Relaxed structures: Fm-3m Mg2Ge(111) on Fdd2 Ba3P4(010)

8 cells of Mg2Ge(111) on 3 of Ba3P4(010), with [12-3] along [103]; the film is strained by +3.4% and −4.6% in the plane and +0.6% along its normal. The learned potential PET-MAD placed the film on the substrate, for up to three pairs of terminations. DFT then relaxed up to 6 Å on each side of the interface, with the rest of the substrate held and the rest of the film rigid, and the same atoms of each slab alone.

The strained slab of Fm-3m Mg2Ge(111) alone (56 Ge and 112 Mg atoms), relaxed in r2SCAN+rVV10:
168
Lattice="-9.2758 -7.4118 0 9.2758 -7.4118 0 0 0 38.4" pbc="T T F"
Mg -1.346 -12.719 7.367
Mg -3.665 -9.013 7.366
Mg 0.972 -9.013 7.367
Mg 5.61 -9.013 7.366
Mg -5.984 -5.307 7.365
Mg -1.348 -5.306 7.366
Mg 3.292 -5.307 7.366
Mg 0.973 -1.602 7.367
Ge 0.972 -13.934 8.091
Ge -1.347 -10.229 8.092
Ge 3.291 -10.228 8.092
Ge -3.666 -6.521 8.092
Ge 0.972 -6.522 8.091
Ge 5.61 -6.522 8.091
Ge -1.347 -2.817 8.092
Ge 3.291 -2.817 8.092
Mg -3.663 -11.462 9.108
Mg 0.977 -11.463 9.107
Mg -5.98 -7.756 9.106
Mg -1.344 -7.757 9.107
Mg 3.295 -7.756 9.107
Mg 7.931 -7.757 9.107
Mg -3.663 -4.051 9.107
Mg 0.977 -4.051 9.107
Mg 0.973 -13.987 10.89
Mg -1.345 -10.28 10.89
Mg 3.293 -10.28 10.891
Mg -3.664 -6.574 10.891
Mg 0.973 -6.574 10.89
Mg 5.612 -6.574 10.891
Mg -1.344 -2.869 10.89
Mg 3.293 -2.868 10.891
Ge -3.665 -11.495 11.848
Ge 0.973 -11.495 11.848
Ge -5.984 -7.79 11.847
Ge -1.346 -7.79 11.847
Ge 3.292 -7.79 11.847
Ge 7.93 -7.79 11.847
Ge -3.665 -4.084 11.847
Ge 0.973 -4.084 11.847
Mg -1.345 -12.708 12.76
Mg -3.664 -9.002 12.76
Mg 0.974 -9.002 12.76
Mg 5.612 -9.002 12.76
Mg -5.983 -5.296 12.76
Mg -1.345 -5.296 12.76
Mg 3.293 -5.296 12.76
Mg 0.974 -1.59 12.76
Mg -3.664 -11.515 14.584
Mg 0.974 -11.515 14.584
Mg -5.983 -7.809 14.584
Mg -1.345 -7.809 14.584
Mg 3.293 -7.809 14.584
Mg 7.931 -7.809 14.584
Mg -3.664 -4.103 14.584
Mg 0.974 -4.103 14.584
Ge -1.345 -12.729 15.514
Ge -3.664 -9.023 15.514
Ge 0.974 -9.023 15.514
Ge 5.612 -9.023 15.514
Ge -5.983 -5.317 15.514
Ge -1.345 -5.317 15.514
Ge 3.293 -5.317 15.514
Ge 0.974 -1.611 15.514
Mg 0.974 -13.943 16.445
Mg -1.345 -10.237 16.445
Mg 3.293 -10.237 16.445
Mg -3.664 -6.531 16.445
Mg 0.974 -6.531 16.445
Mg 5.612 -6.531 16.445
Mg -1.345 -2.825 16.445
Mg 3.293 -2.825 16.445
Mg -1.345 -12.751 18.269
Mg -3.664 -9.045 18.269
Mg 0.974 -9.045 18.269
Mg 5.612 -9.045 18.269
Mg -5.983 -5.339 18.269
Mg -1.345 -5.339 18.269
Mg 3.293 -5.339 18.269
Mg 0.974 -1.633 18.269
Ge 0.974 -13.964 19.2
Ge -1.345 -10.258 19.2
Ge 3.293 -10.258 19.2
Ge -3.664 -6.552 19.2
Ge 0.974 -6.552 19.2
Ge 5.612 -6.552 19.2
Ge -1.345 -2.846 19.2
Ge 3.293 -2.846 19.2
Mg -3.664 -11.472 20.13
Mg 0.974 -11.472 20.13
Mg -5.983 -7.766 20.13
Mg -1.345 -7.766 20.13
Mg 3.293 -7.766 20.13
Mg 7.931 -7.766 20.13
Mg -3.664 -4.06 20.13
Mg 0.974 -4.06 20.13
Mg 0.974 -13.986 21.954
Mg -1.345 -10.28 21.954
Mg 3.293 -10.28 21.954
Mg -3.664 -6.574 21.954
Mg 0.974 -6.574 21.954
Mg 5.612 -6.574 21.954
Mg -1.345 -2.868 21.954
Mg 3.293 -2.868 21.954
Ge -3.664 -11.494 22.885
Ge 0.974 -11.494 22.885
Ge -5.983 -7.788 22.885
Ge -1.345 -7.788 22.885
Ge 3.293 -7.788 22.885
Ge 7.93 -7.788 22.885
Ge -3.664 -4.082 22.885
Ge 0.974 -4.082 22.885
Mg -1.345 -12.708 23.815
Mg -3.664 -9.002 23.815
Mg 0.974 -9.002 23.815
Mg 5.612 -9.002 23.815
Mg -5.983 -5.296 23.815
Mg -1.345 -5.296 23.815
Mg 3.293 -5.296 23.815
Mg 0.974 -1.59 23.815
Mg -3.664 -11.515 25.639
Mg 0.974 -11.515 25.639
Mg -5.983 -7.809 25.639
Mg -1.345 -7.809 25.639
Mg 3.293 -7.809 25.639
Mg 7.931 -7.809 25.639
Mg -3.664 -4.103 25.639
Mg 0.974 -4.103 25.639
Ge -1.346 -12.726 26.552
Ge -3.665 -9.02 26.552
Ge 0.973 -9.02 26.552
Ge 5.611 -9.02 26.552
Ge -5.984 -5.314 26.552
Ge -1.346 -5.314 26.552
Ge 3.292 -5.314 26.552
Ge 0.973 -1.608 26.552
Mg 0.975 -13.943 27.508
Mg -1.344 -10.237 27.508
Mg 3.294 -10.237 27.508
Mg -3.663 -6.531 27.508
Mg 0.975 -6.531 27.508
Mg 5.613 -6.531 27.508
Mg -1.344 -2.825 27.508
Mg 3.294 -2.825 27.508
Mg -1.343 -12.763 29.294
Mg -3.662 -9.057 29.294
Mg 0.976 -9.057 29.294
Mg 5.614 -9.057 29.294
Mg -5.981 -5.351 29.294
Mg -1.343 -5.351 29.294
Mg 3.295 -5.351 29.294
Mg 0.976 -1.645 29.294
Ge 0.972 -13.998 30.308
Ge -1.347 -10.292 30.308
Ge 3.291 -10.292 30.308
Ge -3.666 -6.586 30.308
Ge 0.972 -6.586 30.308
Ge 5.61 -6.586 30.308
Ge -1.347 -2.88 30.308
Ge 3.291 -2.88 30.308
Mg -3.663 -11.506 31.035
Mg 0.975 -11.506 31.035
Mg -5.982 -7.8 31.035
Mg -1.344 -7.8 31.035
Mg 3.294 -7.8 31.035
Mg 7.932 -7.8 31.035
Mg -3.663 -4.094 31.035
Mg 0.975 -4.094 31.035
